Relaxed point defects in MgPdAl (Amm2)

Each is one defect in a periodic cell, named by the atoms that it adds and removes. Nearby atoms may have rearranged, and its site needn't be the most stable one. Unless it was free, the lattice is the bulk crystal's, which may come from another functional.

One Al vacancy (Al15Mg16Pd16), relaxed in r2SCAN:
47
Lattice="8.1224 -5.3981 0 -8.1224 -5.3981 0 0 5.3981 -9.2375" pbc="T T T"
Al 4.061 -1.396 -8.565
Al -4.061 -1.291 -8.585
Al 4.061 1.303 -8.537
Al -1.877 -2.739 -7.656
Al 1.877 2.659 -7.656
Al 1.962 -2.779 -7.626
Al -1.962 2.619 -7.626
Pd 0.047 -4.26 -7.117
Pd -0.047 1.138 -7.117
Pd 0.029 -1.474 -6.712
Pd 8.094 -1.474 -6.712
Mg -2.442 -5.411 -6.17
Pd -4.061 -2.639 -6.189
Pd 4.061 -2.611 -6.163
Mg 2.442 -0.013 -6.17
Mg 2.436 -5.45 -6.142
Mg -2.436 -0.052 -6.142
Pd -0.016 -5.229 -4.656
Pd 0.016 0.169 -4.656
Mg -6.697 -2.73 -4.627
Mg -1.426 -2.73 -4.627
Mg 1.424 -2.733 -4.616
Mg 6.699 -2.733 -4.616
Al 4.061 -4.06 -3.983
Al -4.061 -4.047 -3.959
Al -4.061 -1.387 -3.918
Al 4.061 -1.392 -3.931
Al -1.898 -5.406 -3.039
Al 1.898 -5.397 -3.038
Al -1.898 0.001 -3.038
Al 1.898 -0.008 -3.039
Pd 0.003 -6.859 -2.428
Pd -0.003 -1.461 -2.428
Pd 0.007 -9.474 -2.149
Pd -0.007 -4.076 -2.149
Mg 2.458 -8.102 -1.569
Pd -4.061 -5.552 -1.634
Mg -2.458 -2.704 -1.569
Mg -2.436 -8.115 -1.537
Pd 4.061 -5.396 -1.546
Mg 2.436 -2.717 -1.537
Mg -6.679 -5.44 -0.064
Mg -1.443 -5.44 -0.064
Pd 0.07 -7.946 -0.013
Mg 1.42 -5.436 -0.042
Mg 6.702 -5.436 -0.042
Pd -0.07 -2.548 -0.013
